Relaxed structures from a DFT study of a Si dangling bond (backed by two Si and one Ge, a model of the Pb1 centre) near the interface of SiO2 on Si0.5Ge0.5(001) strained to Si

They can include metastable forms and reference structures, such as a clean host or a free molecule. Learned potentials proposed many of the starting structures, and made any amorphous part.

A periodic cell (Ge88H11O138Si178, charge +1), relaxed in HSE06:
415
Lattice="10.8886 10.8886 0 -10.8886 10.8886 0 0.5626 0.159 30.5215" pbc="T T T"
O -8.028 8.156 0.157
O 2.866 8.153 0.154
O -2.516 2.664 0.273
O -2.521 13.556 0.278
Si 1.701 7.073 0.599
Si -6.955 9.314 0.642
Si 3.942 9.309 0.636
Si -6.484 15.04 0.629
Si 4.407 15.034 0.633
Si 1.696 17.963 0.599
Si -9.563 12.101 0.712
Si 1.326 12.097 0.705
Si -3.382 7.336 0.778
Si -1.746 9.101 0.752
Si -3.604 12.42 0.777
Si 7.288 12.416 0.77
Si -3.379 18.225 0.782
Si -1.744 19.99 0.755
Si -1.442 3.774 0.851
Si -1.446 14.666 0.854
Si 2.817 5.398 1.883
Ge -5.266 8.217 1.948
Si 2.818 16.287 1.879
Si -2.576 5.485 2.015
Ge 0.134 8.219 1.967
Ge 5.625 8.216 1.951
Si -8.081 10.861 2.025
Si 2.813 10.86 2.016
Ge -5.181 13.67 2.05
Ge 5.712 13.665 2.048
Si -2.576 16.374 2.022
Ge 0.134 19.108 1.973
Si -2.599 10.814 2.129
Si 8.29 10.815 2.129
Ge 0.118 2.622 2.171
Ge 0.119 13.509 2.165
Ge -6.68 6.766 3.319
Ge 4.209 6.765 3.322
Si 1.542 4.073 3.39
Ge -1.176 6.786 3.438
Si -9.401 9.536 3.439
Si 1.489 9.536 3.431
Ge -6.678 12.272 3.371
Ge 4.213 12.269 3.367
Si 1.544 14.96 3.385
Ge -1.175 17.675 3.443
Si -3.878 4.144 3.469
Si -4.006 9.544 3.482
Si 6.883 9.545 3.483
Si -3.88 15.033 3.474
Ge -1.258 12.155 3.562
Ge 9.629 12.156 3.566
Ge 0.177 5.385 4.847
Si -8.015 8.168 4.758
Si -2.586 8.187 4.801
Si 2.872 8.17 4.756
Si -8.008 13.648 4.802
Si 2.884 13.648 4.797
Ge -5.33 16.317 4.836
Ge 0.183 16.271 4.845
Ge 5.56 16.317 4.832
Si -2.586 19.077 4.803
Si -2.574 2.762 4.858
Ge 0.15 10.8 4.926
Ge -5.353 10.891 4.868
Ge 5.535 10.892 4.868
Si -2.572 13.646 4.857
Ge 0.148 21.69 4.931
Ge -3.914 6.812 6.229
Ge 1.569 6.799 6.218
Si -6.733 9.511 6.218
Si 4.153 9.513 6.215
Ge -9.341 12.259 6.234
Ge -3.925 12.269 6.25
Ge 1.55 12.257 6.228
Ge 6.963 12.272 6.249
Si -6.698 14.974 6.236
Si -1.224 14.954 6.249
Si 4.193 14.974 6.233
Ge -3.915 17.703 6.229
Ge 1.571 17.686 6.22
Si -1.231 4.07 6.253
Si -1.279 9.485 6.269
Si -1.28 20.375 6.272
Si -2.587 5.404 7.632
Ge -5.316 8.208 7.631
Ge 0.142 8.16 7.633
Ge 5.569 8.211 7.628
Si -8.041 10.846 7.637
Si 2.845 10.848 7.636
Si -2.596 10.857 7.65
Si 8.291 10.863 7.65
Ge -5.308 13.655 7.648
Ge 5.581 13.659 7.649
Si -2.58 16.289 7.621
Ge 0.145 19.05 7.632
Ge 0.147 2.74 7.658
Si 2.872 5.416 7.652
Ge 0.153 13.624 7.658
Si 2.877 16.304 7.652
Si 1.54 4.072 9.045
Ge -1.24 6.771 9.04
Si 1.509 9.515 9.035
Si 6.944 9.544 9.044
Ge -6.705 12.248 9.02
Ge 4.183 12.251 9.016
Si -3.905 14.975 9.046
Si 1.547 14.958 9.046
Ge -1.243 17.659 9.03
Si 1.508 20.405 9.037
Ge 4.198 6.815 9.062
Si -3.939 9.537 9.05
Ge -1.257 12.238 9.066
Ge 9.626 12.245 9.068
Si 6.977 14.974 9.059
Ge 4.203 17.7 9.067
Si 2.873 2.739 10.44
Si -2.596 8.168 10.407
Si 8.292 8.172 10.391
Ge -5.328 10.887 10.448
Ge 5.557 10.896 10.444
Si 2.883 13.632 10.449
Ge 0.152 16.273 10.441
Ge 0.149 5.381 10.452
Si 2.842 8.208 10.458
Ge 0.137 10.834 10.464
Si -2.594 13.639 10.47
Si 8.293 13.644 10.482
Ge -5.283 16.305 10.455
Ge 5.598 16.303 10.478
Si 2.847 19.097 10.456
Ge 0.139 21.733 10.459
Si 4.205 4.079 11.837
Si -1.287 9.486 11.821
Si 9.587 9.501 11.796
Si -6.726 9.575 11.848
Si 4.161 9.582 11.841
Ge 1.57 12.224 11.843
Si -1.226 4.065 11.876
Ge -3.877 6.797 11.874
Ge 1.537 6.774 11.856
Ge -9.329 12.233 11.851
Ge -3.973 12.289 11.884
Ge 6.905 12.292 11.888
Si -1.237 14.966 11.858
Si 4.203 14.959 11.878
Ge -3.893 17.706 11.855
Ge 1.533 17.665 11.85
Ge 0.064 8.115 13.219
Ge -5.315 8.234 13.181
Ge 5.569 8.251 13.185
Si -2.666 10.801 13.19
Si 8.224 10.808 13.178
Ge 0.174 13.612 13.221
Ge 0.066 19.032 13.186
Ge 0.178 2.719 13.255
Si -2.539 5.402 13.29
Si 2.913 5.404 13.257
Si -8.023 10.883 13.323
Si 2.869 10.883 13.329
Ge -5.368 13.678 13.344
Si -2.555 16.305 13.262
Si 2.894 16.308 13.278
Ge 5.543 13.685 13.386
Ge -1.225 12.123 14.511
Ge 9.61 12.137 14.508
Si 1.601 4.054 14.644
Ge 4.254 6.862 14.614
Si 1.476 9.435 14.556
Ge 4.27 17.738 14.633
Si 1.457 20.337 14.555
Si -3.978 9.514 14.658
Si 6.898 9.545 14.652
Si 1.563 14.921 14.662
Si 7.024 15.024 14.74
Si -3.924 15.06 14.681
Ge -1.291 17.718 14.711
Ge -1.242 6.763 14.765
Ge -6.729 12.284 14.826
Ge 4.157 12.28 14.841
Si 0.071 10.688 15.888
Si -2.628 13.532 15.894
Si 0.053 21.614 15.867
Si 2.806 8.162 15.989
Si 8.378 13.541 15.968
Si 2.816 19.072 15.966
Ge 0.26 5.366 16.079
Ge -5.062 5.706 16.117
Ge 5.813 5.733 16.1
Si -2.649 8.201 16.075
Si 8.237 8.251 16.076
Ge 0.224 16.385 16.062
Si 3.02 2.99 16.232
Ge -5.277 10.86 16.153
Ge 5.622 10.882 16.182
Si 2.997 13.878 16.239
O 1.089 0.882 16.581
O 1.092 11.694 16.688
Si -0.745 14.421 16.803
Si -0.802 3.603 17.238
Si -1.46 9.706 17.34
Si 4.257 4.598 17.351
Si 1.843 6.553 17.397
Si -6.902 9.604 17.379
Si 4.006 9.583 17.374
Si 9.437 9.748 17.359
Si -3.581 11.998 17.408
Si 7.323 12.049 17.423
Si 4.243 15.48 17.353
Si 1.877 17.49 17.402
Si 0.808 1.999 17.722
O 2.3 2.651 17.717
Si 0.784 12.886 17.729
O 2.241 13.582 17.729
Ge -3.95 7.165 17.794
Ge 6.968 7.154 17.78
O 3.091 5.621 17.91
O -2.453 10.912 17.876
O 8.422 10.926 17.908
O 3.079 16.514 17.904
H -7.815 10.57 18.046
H 3.103 10.532 18.08
H -1.235 4.012 18.585
O 5.024 14.837 18.621
O -5.781 14.878 18.6
O 1.11 7.17 18.709
O -0.884 8.921 18.654
O -4.065 12.859 18.695
O 6.818 12.891 18.723
O 1.136 18.103 18.702
O -0.899 19.805 18.66
Si 5.372 8.541 18.905
Si -5.541 8.554 18.913
O 0.333 1.21 19.047
O 0.173 12.277 19.071
Si -4.487 14.278 19.347
O -3.189 15.278 19.315
O -3.342 4.465 19.427
Si -0.245 7.646 19.434
Si 6.327 14.279 19.39
O -1.229 17.248 19.433
Si -0.234 18.543 19.43
O -1.292 6.399 19.48
Si -2.806 16.847 19.62
Si -2.87 6.011 19.672
O -4.932 9.848 19.74
O 5.961 9.844 19.73
O -6.125 7.538 20.062
O 4.801 7.52 20.055
Si 0.083 1.248 20.64
Si -0.018 12.185 20.673
O 0.168 8.153 20.908
O -4.956 14.023 20.854
O 5.838 13.99 20.882
O 0.161 19.027 20.914
O 9.39 12.104 21.03
O 0.757 2.608 21.15
O -1.595 12.117 21.058
O -3.144 6.317 21.25
Si -5.253 10.431 21.225
Si 5.681 10.411 21.229
O -10.151 10.772 21.234
O 0.665 10.802 21.178
O -6.21 11.727 21.229
O 0.659 13.514 21.241
O -3.104 17.112 21.201
O 4.67 11.665 21.295
O 3.256 13.832 21.53
O -7.554 13.936 21.469
Si -6.32 7.698 21.669
Si 4.626 7.667 21.664
Si 4.72 13.218 21.748
Si -6.114 13.274 21.699
Si 0.036 9.46 21.847
O 7.081 10.924 21.815
O 1.624 4.988 21.913
O -3.863 10.891 21.878
O 1.617 15.855 21.945
Si 0.067 20.329 21.871
Si 1.854 3.372 22.046
O 3.101 7.279 22.013
O -6.001 9.246 22.043
O 3.055 18.156 22.016
O 5.004 9.195 22.065
O -1.545 9.717 22.092
O 9.378 9.724 22.111
Si -2.311 11.138 22.147
Si 8.632 11.158 22.118
Si 1.8 14.238 22.115
O -5.33 6.749 22.508
O 5.602 6.675 22.472
Si -3.854 6.131 22.701
Si -3.801 16.973 22.668
Si 2.359 6.1 22.832
Si 2.353 16.969 22.857
O -3.923 4.574 23.152
O 0.776 9.204 23.247
O -5.63 13.423 23.234
O -3.854 15.431 23.164
O 5.223 13.411 23.273
O 0.8 20.044 23.266
O 1.621 2.81 23.536
O 3.489 5.271 23.635
O -2.14 11.799 23.597
O 8.762 11.83 23.569
O 1.559 13.712 23.614
O 3.503 16.151 23.643
O -3.063 17.836 23.821
O 1.356 6.744 23.91
O -3.118 6.962 23.876
O 1.362 17.593 23.957
Si -4.657 14.38 24.107
Si 6.21 14.387 24.11
H 2.028 3.235 24.295
Si 0.688 8.115 24.436
H 1.995 14.132 24.361
Si 0.703 18.975 24.468
O -0.835 7.794 24.787
O -0.82 18.672 24.825
O 7.232 13.453 24.933
Si -2.789 12.082 25.039
Si 8.106 12.096 25.011
O -3.67 13.434 24.958
Si 3.937 5.114 25.166
Si -2.263 7.233 25.222
O -5.544 15.227 25.161
O 5.34 15.22 25.189
Si 3.934 15.999 25.181
Si -2.263 18.114 25.203
O 7.193 10.814 25.438
O -3.699 10.802 25.469
O 1.417 8.693 25.733
O 2.756 4.208 25.816
O 4.075 6.56 25.849
O 2.746 15.098 25.826
O 1.437 19.563 25.758
O 4.067 17.445 25.865
O -2.106 5.831 26.029
O -1.558 12.329 26.05
O 9.332 12.334 26.034
O -2.132 16.714 26.022
O 7.941 8.363 26.137
O -2.92 8.365 26.184
O -5.437 8.815 26.234
O 5.436 8.835 26.224
Si 6.883 9.557 26.42
H -8.008 10.633 26.438
H 2.871 10.639 26.427
Si -3.998 9.545 26.451
O 0.791 2.665 26.666
O 0.784 13.559 26.685
Si -6.328 7.653 26.946
Si 4.554 7.663 26.931
Si 2.167 9.459 26.94
Si -8.707 9.454 26.958
Si 2.06 3.552 27.118
Si 2.056 14.444 27.133
Si -0.706 2.231 27.15
Si -0.712 13.123 27.164
O -1.485 3.618 27.491
Si -1.874 5.196 27.5
O -1.498 14.509 27.494
Si -1.885 16.089 27.495
O -7.621 8.396 27.575
O 3.249 8.394 27.552
O -7.722 13.511 27.832
O 3.164 13.512 27.84
O 6.924 10.169 27.927
O 5.34 15.043 27.937
O -5.554 15.053 27.927
O -5.458 6.835 28.049
O 5.424 6.847 28.038
O 1.085 9.943 28.046
O -3.973 10.159 27.955
O 1.643 4.75 28.104
O 1.645 15.643 28.118
O 1.097 20.827 28.06
O -0.663 6.036 28.205
O -0.666 16.927 28.189
O -3.247 5.369 28.328
O 5.412 12.348 28.285
O -5.471 12.356 28.281
O -3.254 16.269 28.329
O -0.522 12.073 28.39
O 10.372 12.066 28.374
Si -6.283 13.729 28.526
Si 4.605 13.722 28.534
Si 6.062 16.34 28.61
Si -4.836 16.352 28.603
Si -4.715 11.123 29.02
Si 6.182 11.116 29.009
Si 0.612 5.522 29.069
Si 0.141 10.754 29.076
Si 11.032 10.755 29.077
Si 0.602 16.42 29.068
O -0.968 9.741 29.698
O 9.923 9.743 29.701
O 1.445 6.701 29.794
O -5.787 10.231 29.846
O 5.121 10.212 29.836
O 1.431 17.6 29.796
H -3.112 7.252 29.872
H -3.109 18.139 29.876
O -3.624 11.794 29.996
O 7.273 11.788 29.986
O 0.028 4.477 30.139
O 4.424 14.046 30.111
O -6.463 14.052 30.104
O 0.011 15.377 30.136
H 2.495 2.253 30.24
H 2.486 13.139 30.23
O -5.1 16.275 30.207
O 5.801 16.263 30.214
O -9.923 11.208 30.388
O 0.972 11.195 30.386

A periodic cell (Ge88H11O138Si178, net moment 1 μB), relaxed in HSE06:
415
Lattice="10.8886 10.8886 0 -10.8886 10.8886 0 0.5626 0.159 30.5215" pbc="T T T"
O -8.026 8.156 0.154
O 2.865 8.154 0.151
O -2.516 2.665 0.271
O -2.518 13.555 0.275
Si 1.7 7.074 0.598
Si -6.952 9.312 0.641
Si 3.941 9.31 0.637
Si -6.482 15.04 0.631
Si 4.404 15.038 0.633
Si 1.697 17.963 0.599
Si -9.562 12.099 0.71
Si 1.325 12.099 0.71
Si -3.379 7.336 0.781
Si -1.744 9.101 0.752
Si -3.603 12.42 0.775
Si 7.287 12.418 0.771
Si -3.378 18.224 0.782
Si -1.742 19.989 0.753
Si -1.442 3.775 0.852
Si -1.445 14.665 0.855
Si 2.818 5.399 1.881
Si 2.817 16.287 1.881
Si -2.574 5.485 2.018
Ge -5.264 8.216 1.95
Ge 0.135 8.219 1.969
Ge 5.625 8.216 1.95
Si -8.078 10.86 2.022
Si 2.812 10.86 2.018
Ge -5.178 13.67 2.05
Ge 5.712 13.667 2.047
Si -2.575 16.374 2.022
Ge 0.135 19.108 1.973
Si -2.599 10.814 2.127
Si 8.29 10.814 2.127
Ge 0.119 2.62 2.17
Ge 0.12 13.51 2.169
Ge -6.679 6.765 3.322
Ge 4.21 6.765 3.322
Si 1.544 4.073 3.388
Ge -1.174 6.786 3.441
Si -9.399 9.537 3.438
Si 1.49 9.537 3.433
Ge -6.676 12.271 3.371
Ge 4.213 12.27 3.369
Si 1.544 14.962 3.389
Ge -1.174 17.675 3.444
Si -3.877 4.144 3.471
Si -4.005 9.545 3.483
Si 6.884 9.545 3.482
Si -3.878 15.033 3.475
Ge -1.258 12.155 3.563
Ge 9.63 12.154 3.564
Ge 0.183 5.385 4.847
Si -8.014 8.169 4.759
Si -2.585 8.187 4.803
Si 2.874 8.17 4.757
Si -8.006 13.649 4.801
Si 2.884 13.648 4.8
Ge -5.328 16.318 4.837
Ge 0.183 16.273 4.849
Ge 5.562 16.317 4.835
Si -2.585 19.077 4.804
Si -2.572 2.759 4.858
Ge 0.151 10.801 4.929
Ge -5.351 10.892 4.869
Ge 5.537 10.892 4.869
Si -2.571 13.647 4.859
Ge 0.149 21.691 4.931
Si -1.224 4.066 6.25
Ge -3.912 6.813 6.23
Ge 1.572 6.801 6.221
Si -6.731 9.511 6.218
Si 4.156 9.512 6.217
Ge -9.34 12.26 6.234
Ge 1.55 12.259 6.232
Si -6.696 14.974 6.237
Si 4.194 14.973 6.236
Ge -3.913 17.703 6.231
Ge 1.572 17.688 6.223
Si -1.277 9.485 6.272
Ge -3.923 12.271 6.253
Ge 6.964 12.272 6.252
Si -1.223 14.954 6.252
Si -1.279 20.375 6.273
Si -2.578 5.401 7.624
Ge -5.316 8.208 7.632
Ge 0.145 8.162 7.636
Ge 5.571 8.211 7.632
Si -8.041 10.847 7.635
Si 2.848 10.848 7.636
Si -2.579 16.291 7.624
Ge 0.144 19.05 7.636
Ge 0.151 2.74 7.664
Si 2.876 5.418 7.655
Si -2.593 10.86 7.653
Si 8.294 10.862 7.653
Ge 0.154 13.626 7.663
Ge -5.307 13.658 7.651
Ge 5.582 13.658 7.652
Si 2.877 16.304 7.655
Ge -1.238 6.766 9.036
Si -3.938 9.539 9.05
Si 1.511 9.519 9.039
Ge -6.706 12.248 9.018
Ge 4.181 12.25 9.02
Si -3.903 14.976 9.05
Ge -1.24 17.657 9.036
Si 1.511 20.406 9.038
Si 1.545 4.076 9.051
Ge 4.203 6.815 9.069
Si 6.947 9.543 9.05
Ge -1.256 12.24 9.072
Ge 9.63 12.242 9.073
Si 1.547 14.961 9.051
Si 6.987 14.974 9.052
Ge 4.205 17.7 9.068
Si 2.881 2.743 10.447
Si -2.591 8.165 10.399
Si 8.294 8.169 10.398
Ge -5.33 10.891 10.445
Ge 5.558 10.896 10.448
Ge 0.153 5.387 10.457
Si 2.845 8.211 10.461
Ge 0.143 10.839 10.47
Si -2.593 13.643 10.477
Si 2.881 13.631 10.452
Si 8.296 13.644 10.483
Ge -5.276 16.307 10.464
Ge 0.152 16.273 10.451
Ge 5.612 16.302 10.467
Si 2.846 19.096 10.458
Ge 0.142 21.729 10.466
Si -1.289 9.483 11.81
Si 9.596 9.489 11.806
Si -6.725 9.577 11.846
Si 4.16 9.585 11.849
Si -1.226 4.07 11.877
Si 4.22 4.076 11.851
Ge -3.878 6.804 11.87
Ge 1.54 6.782 11.864
Ge -9.325 12.236 11.85
Ge 1.56 12.24 11.857
Ge -3.977 12.287 11.882
Ge 6.908 12.292 11.891
Si -1.233 14.963 11.871
Si 4.22 14.963 11.86
Ge -3.884 17.701 11.87
Ge 1.54 17.664 11.856
Ge 0.068 8.131 13.224
Ge -5.315 8.237 13.183
Ge 5.571 8.249 13.187
Si -2.664 10.796 13.171
Si 8.227 10.803 13.177
Ge 0.065 19.016 13.205
Ge 0.179 2.722 13.253
Si -2.54 5.412 13.289
Si 2.92 5.407 13.258
Si -8.02 10.887 13.322
Si 2.867 10.893 13.331
Ge 0.165 13.616 13.251
Si -2.546 16.305 13.284
Si 2.912 16.293 13.261
Ge -5.345 13.684 13.366
Ge 5.542 13.686 13.384
Ge -1.283 12.136 14.498
Ge 9.612 12.137 14.504
Si 1.601 4.059 14.642
Ge 4.26 6.86 14.622
Si -3.978 9.525 14.649
Si 1.465 9.461 14.57
Si 1.572 14.954 14.645
Ge 4.264 17.738 14.621
Si 1.462 20.338 14.551
Si 6.904 9.541 14.656
Si -3.881 15.036 14.72
Si 7.02 15.033 14.734
Ge -1.246 6.778 14.762
Ge -6.723 12.283 14.827
Ge 4.148 12.295 14.847
Ge -1.258 17.685 14.75
Si 0.049 10.742 15.874
Si -2.532 13.553 15.945
Si 0.053 21.611 15.864
Si 2.803 8.172 15.979
Si 8.374 13.546 15.956
Si 2.808 19.063 15.963
Ge 0.256 5.376 16.071
Ge -5.071 5.71 16.113
Ge 5.822 5.722 16.103
Si -2.639 8.228 16.075
Si 8.244 8.24 16.075
Ge 0.234 16.295 16.074
Si 3.019 2.993 16.228
Ge -5.265 10.87 16.158
Ge 5.618 10.886 16.171
Si 2.972 13.892 16.237
O 1.083 0.883 16.583
O 1.033 11.819 16.611
Si -0.807 3.61 17.226
Si -0.868 14.549 17.203
Si -1.455 9.744 17.349
Si 4.225 15.49 17.348
Si 4.248 4.605 17.351
Si 1.837 6.568 17.387
Si -6.899 9.601 17.358
Si 3.996 9.596 17.367
Si 9.43 9.75 17.355
Si -3.573 12.043 17.395
Si 7.317 12.056 17.41
Si 1.837 17.476 17.378
Si 0.802 2.006 17.716
O 2.293 2.657 17.712
Si 0.735 12.949 17.741
O 2.224 13.607 17.723
Ge -3.948 7.175 17.779
Ge 6.957 7.163 17.781
O 3.081 5.632 17.902
O -2.47 10.928 17.887
O 8.418 10.936 17.899
O 3.075 16.537 17.895
H -7.81 10.564 18.034
H 3.083 10.553 18.051
H -1.244 4.019 18.573
O -5.82 14.884 18.618
O 5.017 14.858 18.621
O 1.104 7.187 18.7
O -0.891 8.941 18.663
O -4.089 12.875 18.698
O 6.811 12.904 18.708
O 1.125 18.115 18.692
O -0.906 19.826 18.668
Si 5.358 8.547 18.901
Si -5.547 8.553 18.899
O 0.325 1.226 19.048
O 0.281 12.146 19.065
O -3.344 4.474 19.425
Si -0.249 7.663 19.43
Si -4.521 14.284 19.358
Si 6.321 14.291 19.377
O -3.249 15.307 19.368
Si -0.238 18.553 19.424
O -1.292 6.412 19.477
O -1.25 17.274 19.452
Si -2.824 16.867 19.631
Si -2.872 6.022 19.66
O -4.943 9.844 19.735
O 5.953 9.845 19.735
O -6.124 7.534 20.054
O 4.78 7.531 20.057
Si 0.063 1.253 20.636
Si 0.021 12.149 20.651
O 0.171 8.154 20.91
O -4.991 14.012 20.864
O 5.839 13.991 20.872
O 0.166 19.037 20.911
O -1.563 12.083 21.027
O 9.369 12.099 21.021
O 0.722 2.614 21.166
O -3.141 6.322 21.245
Si -5.243 10.417 21.224
Si 5.667 10.411 21.229
O -10.165 10.784 21.237
O 0.697 10.793 21.241
O 0.663 13.508 21.204
O -3.112 17.152 21.216
O -6.213 11.703 21.261
O 4.662 11.669 21.29
O 3.256 13.842 21.527
O -7.582 13.897 21.494
Si -6.315 7.688 21.658
Si 4.609 7.673 21.664
Si 4.719 13.224 21.738
Si -6.132 13.255 21.716
O 7.066 10.918 21.827
O 1.623 4.981 21.916
Si 0.051 9.447 21.87
O -3.845 10.882 21.859
O 1.609 15.857 21.926
Si 0.06 20.334 21.866
O 3.087 7.276 22.024
O 3.056 18.158 22.011
Si 1.83 3.362 22.059
O -5.975 9.226 22.051
O 4.981 9.201 22.069
O -1.53 9.708 22.12
O 9.37 9.723 22.111
Si -2.292 11.133 22.128
Si 8.619 11.154 22.114
Si 1.79 14.239 22.088
O -5.339 6.721 22.496
O 5.583 6.684 22.477
Si -3.855 6.123 22.689
Si -3.817 16.986 22.671
Si 2.359 6.087 22.837
Si 2.345 16.969 22.84
O -3.912 4.566 23.146
O -5.642 13.421 23.25
O -3.868 15.44 23.159
O 0.787 9.168 23.268
O 5.224 13.411 23.264
O 0.791 20.053 23.267
O 1.583 2.819 23.555
O 3.496 5.258 23.633
O -2.141 11.819 23.573
O 8.757 11.832 23.564
O 1.534 13.719 23.59
O 3.489 16.148 23.634
O -3.09 17.842 23.839
O 1.361 6.71 23.934
O -3.134 6.956 23.875
O 1.351 17.594 23.94
Si -4.66 14.384 24.105
Si 6.21 14.386 24.101
H 2.012 3.238 24.306
H 1.976 14.138 24.332
Si 0.686 8.08 24.452
Si 0.694 18.973 24.457
O -0.84 7.76 24.786
O -0.828 18.668 24.816
O 7.225 13.451 24.934
Si -2.783 12.088 25.018
Si 8.105 12.097 25.007
O -3.665 13.44 24.952
Si 3.941 5.112 25.165
Si -2.276 7.223 25.219
O -5.538 15.229 25.169
O 5.338 15.224 25.175
Si 3.931 16.001 25.168
Si -2.27 18.114 25.207
O 7.196 10.812 25.439
O -3.689 10.805 25.453
O 2.76 4.208 25.82
O 4.075 6.561 25.846
O 1.397 8.653 25.763
O 2.747 15.102 25.824
O 1.428 19.549 25.754
O 4.07 17.449 25.851
O -2.13 5.822 26.033
O -1.552 12.33 26.034
O 9.332 12.336 26.028
O -2.132 16.715 26.025
O -2.92 8.367 26.177
O 7.948 8.365 26.151
O -5.435 8.821 26.224
O 5.441 8.834 26.223
Si -3.995 9.55 26.438
Si 6.886 9.557 26.424
H -8.02 10.627 26.418
H 2.857 10.616 26.399
O 0.789 2.668 26.668
O 0.787 13.559 26.679
Si -6.325 7.656 26.932
Si 4.558 7.66 26.928
Si -8.712 9.448 26.946
Si 2.163 9.444 26.942
Si -0.707 2.23 27.148
Si 2.06 3.554 27.12
Si 2.058 14.445 27.127
Si -0.71 13.12 27.154
O -1.489 3.615 27.494
Si -1.881 5.192 27.502
O -1.496 14.505 27.489
Si -1.884 16.084 27.495
O -7.619 8.397 27.563
O 3.257 8.392 27.556
O -7.726 13.511 27.837
O 3.164 13.512 27.836
O -3.971 10.167 27.942
O 6.922 10.171 27.929
O 5.338 15.045 27.932
O -5.555 15.05 27.928
O -5.455 6.837 28.035
O 5.43 6.843 28.033
O 1.643 4.753 28.105
O 1.097 9.944 28.055
O 1.645 15.641 28.116
O 1.097 20.824 28.052
O -0.666 6.034 28.198
O -0.666 16.922 28.19
O -3.248 5.365 28.339
O -5.476 12.354 28.282
O 5.411 12.351 28.284
O -3.252 16.26 28.33
O -0.522 12.068 28.378
O 10.371 12.062 28.368
Si -6.285 13.728 28.529
Si 4.604 13.725 28.531
Si -4.834 16.348 28.603
Si 6.058 16.343 28.607
Si -4.713 11.122 29.016
Si 6.18 11.119 29.011
Si 0.608 5.525 29.068
Si 0.142 10.755 29.076
Si 11.034 10.752 29.072
Si 0.604 16.417 29.069
O -0.966 9.74 29.696
O 9.926 9.741 29.697
O 1.44 6.704 29.793
O -5.78 10.225 29.842
O 5.118 10.216 29.836
O 1.434 17.598 29.795
H -3.11 7.251 29.874
H -3.106 18.137 29.875
O -3.622 11.795 29.99
O 7.271 11.791 29.985
O 0.023 4.479 30.136
O -6.464 14.052 30.106
O 4.423 14.051 30.107
O 0.014 15.374 30.137
H 2.496 2.253 30.24
H 2.489 13.137 30.234
O -5.101 16.275 30.206
O 5.789 16.272 30.209
O -9.917 11.207 30.379
O 0.963 11.205 30.387
